Relaxed structures: amorphous Ge34As15Se51

A learned potential made each cell by melting and quenching, and DFT then relaxed it at 0 K.

A cell of the glass, with its volume free (As14Ge33Se49), relaxed in r2SCAN+rVV10:
96
Lattice="13.9415 0 0 0 13.9415 0 0 0 13.9415" pbc="T T T"
Se 2.055 2.137 0.273
Ge 7.92 3.45 0.482
Se 11.884 0.729 0.679
Se 5.356 12.957 0.824
Ge 4.959 9.1 0.913
Ge 11.183 8.834 1.065
As 13.029 3.546 1.16
Ge 9.231 5.547 1.175
Ge 3.007 7.651 1.417
Se 0.121 5.714 1.531
Se 1.073 9.176 1.459
Ge 7.25 11.52 1.471
Se 0.882 12.677 1.675
Ge 2.618 11.037 1.777
Ge 4.73 3.835 1.941
Se 11.671 11.19 2.048
Se 8.882 8.688 2.13
Ge 1.769 0.862 2.323
Se 6.828 2.498 2.332
Se 11.019 4.12 2.52
Se 5.835 9.738 3.094
Se 8.288 12.988 3.105
Se 5.437 5.891 3.239
Se 3.885 0.615 3.354
Ge 12.658 5.749 3.427
As 3.154 6.544 3.586
Se 12.115 8.038 3.699
Ge 12.856 13.08 3.747
Se 0.197 1.695 3.85
Ge 9.764 11.291 3.934
As 3.822 10.742 3.978
Ge 1.622 3.856 4.063
Ge 9.745 7.86 4.171
As 2.533 8.728 4.631
Se 9.009 5.694 4.798
Se 0.183 11.435 5.069
Se 13.729 4.992 5.363
Se 10.881 12.983 5.615
Ge 3.759 0.995 5.712
Se 6.143 1.137 5.691
Se 2.863 3.21 6.26
As 9.321 9.087 6.263
Ge 12.367 11.426 6.642
Ge 3.477 8.526 6.859
Se 5.872 8.855 6.852
Ge 9.225 6.689 7.024
Se 2.968 13.084 6.956
As 6.586 4.256 7.145
Se 11.558 9.225 7.094
As 8.757 2.971 7.236
Se 7.822 12.058 7.172
Se 3.306 6.221 7.277
Ge 6.638 0.109 7.777
Ge 1.1 3.878 8.057
Se 11.183 5.879 8.121
Se 1.906 9.804 8.07
Ge 6.637 10.468 8.442
As 7.651 5.877 8.715
Se 5.183 3.179 8.776
Se 13.149 12.135 8.794
Ge 4.511 13.357 8.79
Se 0.948 1.617 8.906
As 8.368 1.333 8.974
As 9.605 4.364 9.144
Ge 2.571 5.888 9.574
Se 8.204 9.028 9.58
Ge 1.517 8.242 9.858
Se 4.96 11.276 9.892
Se 13.013 8.247 10.157
Ge 12.217 10.524 10.297
As 6.888 2.707 10.445
Se 4.787 6.646 10.39
As 3.721 1.038 10.459
Se 11.693 0.931 10.723
Ge 9.736 10.463 10.699
Se 8.868 12.629 10.886
Ge 13.819 2.015 10.983
Se 13.525 4.375 11.304
Se 5.867 0.799 11.559
Se 2.447 13.295 11.596
Se 2.148 9.375 11.847
Se 13.147 11.346 12.424
Ge 10.876 1.881 12.732
Ge 4.949 6.249 12.694
As 0.795 0.578 12.843
Ge 13.926 8.818 12.867
Se 9.443 9.685 12.947
Se 8.554 1.54 12.957
Ge 11.866 4.124 13.002
Se 10.475 6.018 13.028
Ge 8.825 12.117 13.314
Se 5.702 4.039 13.371
Se 6.47 7.872 13.52
Se 2.79 6.004 13.666
As 4.11 11.178 13.77
Ge 11.263 12.426 13.904

A cell of the glass, with its volume free (As16Ge34Se52), relaxed in r2SCAN+rVV10:
102
Lattice="14.1669 0 0 0 14.1669 0 0 0 14.1669" pbc="T T T"
Ge 11.976 10.97 0.055
Se 9.762 11.802 0.052
Se 11.866 3.153 0.244
Ge 1.868 5.031 0.2
Se 3.799 8.929 0.239
Ge 5.319 7.068 0.418
As 10.983 13.868 0.376
Se 1.239 2.694 0.487
As 10.83 5.272 0.702
As 4.248 4.874 0.79
Ge 6.842 1.593 0.896
Se 0.05 6.255 1.103
Ge 8.558 4.199 1.245
Se 6.531 11.334 1.703
Se 4.864 1.602 2.137
Se 8.785 2.028 2.242
Ge 4.566 10.085 2.203
Se 12.939 11.022 2.242
Se 8.892 8.158 2.432
Ge 6.604 7.473 2.463
Se 13.935 0.543 2.625
Ge 12.071 13.245 2.553
Se 2.811 11.55 2.75
Se 6.995 5.128 3.03
Ge 0.215 5.745 3.479
Ge 9.259 10.801 3.618
Se 11.625 3.541 3.741
Se 1.424 3.685 3.832
As 3.5 6.908 3.799
As 1.28 7.95 3.774
Ge 9.171 6.285 4.047
Ge 11.931 5.94 4.075
As 5.225 8.679 4.11
Ge 13.652 2.313 4.237
Se 7.453 0.198 4.413
Se 10.594 13.252 4.499
Ge 5.334 1.477 4.627
Ge 3.804 12.322 4.786
Se 11.131 9.511 4.992
Se 2.541 0.1 5.136
Se 14.053 11.936 5.337
Ge 6.289 12.569 5.323
Se 7.68 10.658 5.534
As 8.732 3.202 5.804
As 6.319 3.637 5.949
Ge 11.828 11.691 5.922
Se 0.542 8.358 6.014
Se 3.887 6.208 6.053
Se 8.193 7.257 6.258
Se 3.282 10.54 6.292
Se 13.518 1.518 6.444
Se 11.668 6.145 6.68
Ge 0.812 13.713 6.87
Ge 9.387 5.271 7.012
Ge 10.383 8.383 7.132
Ge 1.879 6.831 7.172
Se 9.74 1.872 7.502
Se 0.664 4.847 7.601
Se 5.948 13.177 7.644
Ge 5.421 3.028 8.141
Ge 4.644 11.267 8.074
Se 10.736 12.038 8.066
Se 3.337 1.786 8.166
Se 14.074 10.609 8.576
Ge 2.411 3.849 8.861
Se 5.718 9.311 8.857
Se 4.43 5.056 9.089
Se 2.506 7.867 9.243
Se 8.899 5.235 9.365
Ge 8.847 2.859 9.459
Se 2.897 12.002 9.547
Ge 12.173 11.235 9.841
Se 6.675 2.051 9.915
Ge 0.528 8.859 10.042
Se 12.843 7.386 10.172
Se 13.086 3.356 10.419
Se 8.47 11.115 10.519
As 9.05 8.77 10.7
As 1.223 3.889 11.052
As 5.048 9.087 11.143
Ge 11.478 9.138 11.082
Se 12.172 13.258 11.1
As 3.881 14.016 11.061
Se 1.481 0.185 11.197
Se 9.971 1.898 11.308
Ge 3.28 10.761 11.593
Ge 11.431 3.592 12.122
As 2.083 5.841 12.08
Se 1.171 9.779 12.164
Ge 6.855 10.457 12.154
Ge 4.534 4.756 12.377
Ge 1.958 2.097 12.529
Se 4.29 2.152 12.484
Se 10.382 5.687 12.497
Se 7.004 6.793 12.892
As 8.388 8.79 13.126
As 3.61 12.632 13.193
As 13.075 12.976 13.342
Se 12.211 8.805 13.359
Se 7.312 14.111 13.368
Se 7.225 3.473 13.593
Ge 5.978 12.176 13.69

A cell of the glass, with its volume free (As14Ge33Se49), relaxed in r2SCAN+rVV10:
96
Lattice="13.8632 0 0 0 13.8632 0 0 0 13.8632" pbc="T T T"
Se 12.186 10.704 0.193
Se 11.273 5.998 0.426
As 3.146 0.853 0.504
Se 4.418 6.496 0.497
Ge 11.109 3.613 0.67
As 10.018 13.729 0.812
Ge 5.495 13.828 0.801
Ge 12.382 12.992 0.931
Se 3.7 3.13 1.041
Se 1.05 7.971 1.048
Ge 0.45 10.323 1.074
Ge 3.964 10.85 1.079
Ge 3.535 8.419 1.563
Se 8.943 11.769 1.572
Ge 8.516 7.803 1.899
As 13.108 2.837 1.983
Se 9.171 3.358 2.05
Ge 5.685 3.7 2.641
Se 6.728 9.536 2.616
Se 13.238 5.172 2.685
Ge 2.363 13.807 2.678
As 9.643 1.187 2.918
Ge 0.026 13.001 2.934
Ge 2.298 3.659 3.238
Ge 4.025 12.084 3.245
As 6.165 13.275 3.157
Se 0.47 10.672 3.405
Se 10.358 8.674 3.465
Ge 10.33 11.27 3.608
As 11.721 2.017 3.94
As 3.405 7.894 3.979
Ge 5.37 1.619 4.075
Ge 5.837 8.074 4.238
Se 4.187 4.826 4.289
Se 2.895 1.456 4.442
Se 7.372 6.311 4.62
As 12.312 13.562 4.697
Ge 3.64 10.243 4.9
Ge 12.868 5.198 5.025
Ge 9.053 7.89 5.337
Se 13.63 7.395 5.363
Se 8.639 11.862 5.416
Se 10.656 4.813 5.738
Se 0.302 3.307 5.787
Se 5.593 9.356 6.336
Se 5.865 2.155 6.357
Ge 8.032 9.858 6.391
Se 11.878 10.377 6.537
Se 0.03 13.678 6.529
Se 2.002 10.052 6.597
Ge 8.054 1.103 6.872
Se 2.454 5.89 7.14
As 10.231 6.718 7.133
Ge 12.298 8.138 7.212
Se 3.304 13.68 7.444
Ge 0.838 4.312 7.845
Ge 12.758 12.111 8.021
Se 6.729 6.169 8.264
Ge 2.514 11.62 8.314
Se 7.261 13.074 8.368
Se 8.994 2.644 8.594
Se 8.691 9.668 8.697
As 10.949 13.697 8.795
Se 12.721 5.078 8.954
As 2.127 7.248 9.048
Ge 5.05 13.309 9.027
Ge 5.746 3.954 9.168
Ge 13.515 7.318 9.259
Se 12.695 1.35 9.51
Se 1.997 3.038 9.472
Se 0.532 11.403 9.613
Ge 7.986 7.562 9.662
Se 4.359 11.088 9.697
Ge 4.695 7.494 10.113
As 7.757 3.248 10.547
Ge 2.386 5.151 10.532
Se 9.956 6.497 10.487
Se 4.704 1.046 10.764
Se 10.394 13.043 11.073
Se 4.683 5.138 11.213
As 7.069 0.952 11.311
Se 13.002 8.278 11.413
Se 6.587 8.609 11.381
Ge 11.826 0.98 11.686
Se 3.035 8.767 11.764
Se 10.632 2.947 12.293
Ge 1.177 7.566 12.444
Se 1.116 5.201 12.54
Ge 9.545 6.644 12.807
Se 13.576 0.484 13.207
Se 7.512 5.383 13.193
Se 5.622 11.712 13.474
Se 9.29 8.875 13.59
Se 6.942 1.595 13.676
As 6.536 7.476 13.748
Se 2.003 11.588 13.732

A cell of the glass, with its volume free (As16Ge35Se53), relaxed in r2SCAN+rVV10:
104
Lattice="14.2203 0 0 0 14.2203 0 0 0 14.2203" pbc="T T T"
Ge 7.691 9.53 0.044
Se 0.922 0.97 0.145
Se 12.097 3.412 0.139
Se 12.716 9.584 0.172
Ge 7.705 12.071 0.263
Ge 11.672 7.144 0.408
Ge 7.438 6.47 0.521
Ge 0.639 8.357 0.573
Ge 0.189 3.136 0.71
As 13.908 6.322 1.433
Se 2.562 9.241 1.63
Se 8.7 8.052 1.715
Ge 6.147 4.778 1.753
Se 10.174 11.82 2.08
Ge 1.922 0.557 2.292
Se 6.318 12.171 2.359
Se 11.309 0.616 2.495
Ge 11.86 2.895 2.484
Se 2.729 12.572 2.455
Se 3.518 2.29 2.553
Se 7.352 2.763 2.585
Se 4.265 5.585 2.906
Se 12.212 7.195 3.033
Se 14.141 3.423 3.096
As 0.435 12.247 3.298
Ge 13.085 9.393 3.452
Ge 8.309 12.112 3.583
Se 10.693 4.435 3.837
Ge 5.49 1.275 3.877
As 0.18 0.427 4.045
Ge 2.502 8.944 3.977
Ge 10.988 10.655 4.016
Se 4.795 9.358 4.335
Ge 8.436 3.918 4.414
Se 7.527 6.06 4.405
Se 1.733 6.811 4.685
Ge 10.869 0.131 4.825
Ge 2.701 3.29 4.863
Se 8.838 10.214 4.976
Se 8.505 14.091 4.969
Ge 1.193 10.724 5.079
Ge 5.168 5.629 5.233
Se 12.066 12.376 5.377
Se 5.087 3.003 5.695
Se 1.668 1.078 5.86
Ge 3.818 13.969 6.038
Se 13.534 9.509 6.151
Se 11.722 1.631 6.44
Se 10.015 7.036 6.488
Ge 4.599 10.317 6.524
Se 8.445 3.068 6.635
Ge 0.417 7.375 6.579
Se 2.563 11.681 6.797
Se 13.459 5.337 6.92
Se 6.268 11.925 6.9
As 6.972 8.107 7.318
Ge 8.966 5.18 7.662
Se 2.905 4.089 7.848
As 4.616 8.447 8.076
As 10.575 8.57 8.214
Ge 11.663 0.096 8.334
Se 13.815 13.229 8.282
Se 4.136 0.445 8.398
Se 9.932 12.711 8.397
Se 6.872 5.991 8.465
Ge 0.929 5.192 8.631
Se 1.36 7.546 8.753
As 8.273 9.375 9.002
As 2.338 1.872 9.067
Ge 6.594 11.637 9.375
Se 10.36 4.71 9.516
Ge 4.899 3.994 10.004
Se 7.564 0.943 10.072
As 5.036 9.685 10.127
Se 2.995 10.987 10.121
Ge 10.338 7.024 10.178
As 12.081 1.44 10.343
As 14.191 0.125 10.379
Se 12.997 10.587 10.369
Ge 8.764 13.01 10.526
Se 0.117 4.157 10.575
As 8.17 7.899 11.029
Se 3.691 5.881 11.111
As 3.497 2.151 11.234
Se 12.288 6.884 11.609
Ge 10.529 0.05 11.783
Ge 2.227 4.156 11.78
Ge 13.522 12.452 11.82
Ge 13.353 8.98 12.037
Ge 7.354 1.517 12.338
As 6.673 3.908 12.31
Se 9.28 9.54 12.353
Ge 2.513 10.515 12.388
As 1.461 8.241 12.478
As 6.03 12.38 12.589
Se 8.625 5.045 13.186
Se 11.817 12.979 13.334
Se 1.041 12.069 13.382
Se 5.589 0.377 13.523
Se 9.39 1.278 13.509
Se 5.908 7.949 13.726
Se 4.47 10.969 13.734
Se 5.091 3.723 14.103
Se 1.67 4.794 14.082

A cell of the glass, with its volume free (As14Ge33Se49), relaxed in r2SCAN+rVV10:
96
Lattice="13.9226 0 0 0 13.9226 0 0 0 13.9226" pbc="T T T"
Ge 4.322 2.235 0.106
As 9.915 10.143 0.117
Se 4.523 13.768 0.167
Ge 11.466 3.765 0.378
Ge 3.114 8.377 0.428
Ge 1.926 2.869 0.474
Se 0.839 7.95 0.854
Ge 0.842 12.877 0.928
Se 9.425 4.944 1.004
Se 7.679 1.71 1.076
Se 12.82 11.459 1.134
Se 11.194 8.46 1.215
Se 4.531 6.733 1.393
As 5.974 3.221 1.708
Se 3.836 10.276 1.676
Ge 12.851 3.302 2.437
Se 1.202 4.171 2.35
Se 7.491 9.296 2.54
Ge 5.215 8.622 2.712
Ge 12.767 0.785 3.015
As 2.24 12.947 3.048
Se 4.864 1.787 3.376
Se 11.696 5.002 3.702
Se 1.13 0.871 4.145
Ge 13.692 6.203 4.287
Se 7.739 13.128 4.298
Se 1.453 9.099 4.51
Se 8.39 2.91 4.667
Se 8.798 6.387 4.749
Ge 1.149 11.48 4.703
Se 12.684 11.586 4.682
Ge 7.538 8.407 4.762
Ge 6.706 1.253 4.895
Se 11.312 1.242 4.961
As 5.09 8.332 5.151
As 7.037 4.798 5.315
As 4.837 10.788 5.328
Ge 3.527 2.528 5.563
Se 3.964 5.141 5.915
Se 12.315 7.603 6.119
Ge 7.057 11.615 6.074
Se 0.188 4.371 6.222
Se 8.712 9.895 6.173
Ge 12.329 13.396 6.157
Ge 0.533 8.674 6.682
Se 5.252 1.221 6.752
As 0.17 0.976 7.017
Ge 1.903 11.803 7.073
Ge 2.086 5.219 7.397
Ge 8.7 0.361 7.515
Se 10.526 4.276 7.463
Ge 12.416 5.593 7.527
Se 3.891 10.564 7.499
Se 10.725 12.448 7.72
As 7.126 4.538 7.771
As 5.386 6.255 7.759
Ge 9.011 6.243 7.953
As 2.152 0.041 8.103
Se 1.924 7.443 8.193
Se 0.176 10.504 8.151
Se 7.094 12.562 8.208
Se 12.868 1.327 9.235
Se 2.753 3.738 9.159
Se 12.985 6.204 9.693
Se 6.331 8.646 9.725
Ge 11.004 13.773 9.726
Se 9.983 9.77 9.8
Se 9.089 1.111 9.916
Ge 4.032 5.933 9.992
Ge 0.537 13.351 10.066
Se 8.965 5.964 10.598
Se 4.302 11.93 10.611
Ge 11.278 4.649 10.672
Se 6.083 1.428 10.791
Ge 0.765 3.462 10.911
Ge 8.435 8.316 10.872
Se 5.715 4.835 11.434
Ge 5.169 9.882 11.491
As 4.34 2.908 11.624
Se 1.673 1.038 11.681
Se 13.093 9.134 11.69
Ge 11.091 10.381 11.807
Se 11.626 12.749 11.771
Se 3.284 8.458 11.976
Ge 5.61 13.397 11.981
Se 7.706 12.292 12.216
Se 1.958 4.622 12.742
Se 12.387 5.508 12.861
Se 10.613 1.989 13.027
Ge 8.413 3.226 13.123
Se 1.903 11.507 13.183
As 8.121 8.598 13.279
As 6.556 10.552 13.406
Ge 10.301 6.834 13.486
As 0.246 1.136 13.681
Ge 0.139 9.964 13.685

A cell of the glass, with its volume free (As16Ge35Se53), relaxed in r2SCAN+rVV10:
104
Lattice="14.1976 0 0 0 14.1976 0 0 0 14.1976" pbc="T T T"
Ge 13.742 8.422 0.38
Ge 11.304 6.564 0.452
Se 1.243 1.231 0.599
Se 4.442 3.446 0.617
As 6.391 0.378 1.025
Ge 1.903 3.505 1.074
Se 12.385 13.41 1.055
Se 3.157 12.352 1.162
Ge 13.102 1.561 1.336
Ge 8.436 8.587 1.28
Ge 8.665 11.901 1.301
Se 9.202 6.351 1.607
Se 5.994 9.118 1.597
As 2.363 10.102 1.58
Se 14.183 10.376 1.632
As 9.953 2.078 1.849
As 7.5 2.478 1.84
Se 13.275 6.599 1.834
Se 2.806 6.671 2.006
Ge 10.258 13.765 1.983
Ge 5.09 5.554 2.109
Se 9.697 10.099 2.552
Se 6.863 12.85 2.674
Ge 0.739 3.452 3.295
As 4.578 0.601 3.758
Ge 5.083 9.628 3.86
As 2.833 10.792 3.953
Ge 6.642 1.973 4.075
Ge 10.908 2.677 4.122
Se 12.948 1.379 4.208
Ge 2.965 2.481 4.207
Se 4.347 4.486 4.371
Se 11.465 5 4.354
Se 13.581 12.2 4.36
Se 10.027 13.045 4.382
Se 1.072 5.437 4.673
Se 12.199 8.617 4.822
Ge 8.366 0.517 5.1
Se 4.979 7.593 5.099
Se 8.641 7.446 5.187
Se 6.624 10.818 5.208
Se 1.641 9.162 5.257
Ge 13.728 10.275 5.678
Ge 12.134 13.706 5.713
Ge 6.283 3.758 5.869
Ge 13.311 5.104 5.949
Ge 5.073 0.017 6.113
Se 9.701 2.257 6.106
Se 1.701 14.157 6.121
Ge 6.85 8.629 6.178
Ge 10.389 8.523 6.388
As 2.424 2.323 6.638
As 3.326 12.594 6.802
Se 7.239 13.69 6.941
Se 4.738 2.105 7.328
Se 13.38 3.162 7.305
Se 9.706 10.606 7.356
As 13.378 7.05 7.588
Se 2.652 5.149 7.796
As 10.949 6.761 8.008
Ge 13.369 10.796 8.102
Se 4.421 9.608 8.372
As 13.58 13.281 8.449
Se 5.78 6.279 8.53
As 6.568 8.513 8.656
Se 9.926 14.169 8.702
Ge 0.721 4.208 8.827
As 8.527 3.986 8.895
Ge 11.228 10.166 9.204
Se 3.422 13.21 9.251
Se 1.006 10.046 9.465
Se 13.814 6.061 9.783
Ge 3.588 6.325 9.8
Ge 9.042 1.853 9.903
Se 10.787 8.002 10.035
Ge 4.737 11.246 10.032
Ge 1.1 12.361 9.992
Ge 11.713 13.521 10.088
Se 6.704 1.443 10.192
Se 1 2.283 10.155
Se 7.007 11.733 10.43
Se 4.293 3.964 10.757
As 8.549 5.225 10.956
Se 11.021 11.482 11.158
As 10.812 4.313 11.25
Ge 6.539 13.802 11.611
Se 12.224 0.976 11.685
Ge 2.497 2.68 12.027
Se 3.714 10.335 11.96
As 10.121 2.082 12.109
Se 4.304 0.062 12.314
Se 0.873 12.917 12.285
Ge 5.323 4.585 12.814
Se 1.241 8.298 12.891
Se 7.59 4.097 12.984
Se 4.854 6.912 13.038
Ge 3.069 12.357 13.018
Se 1.279 4.735 13.216
Se 8.086 8.997 13.178
Se 11.736 4.548 13.549
Se 11.634 8.632 13.5
Se 8.027 14.132 13.461
Ge 2.631 6.652 13.862
Ge 6.808 10.967 13.953
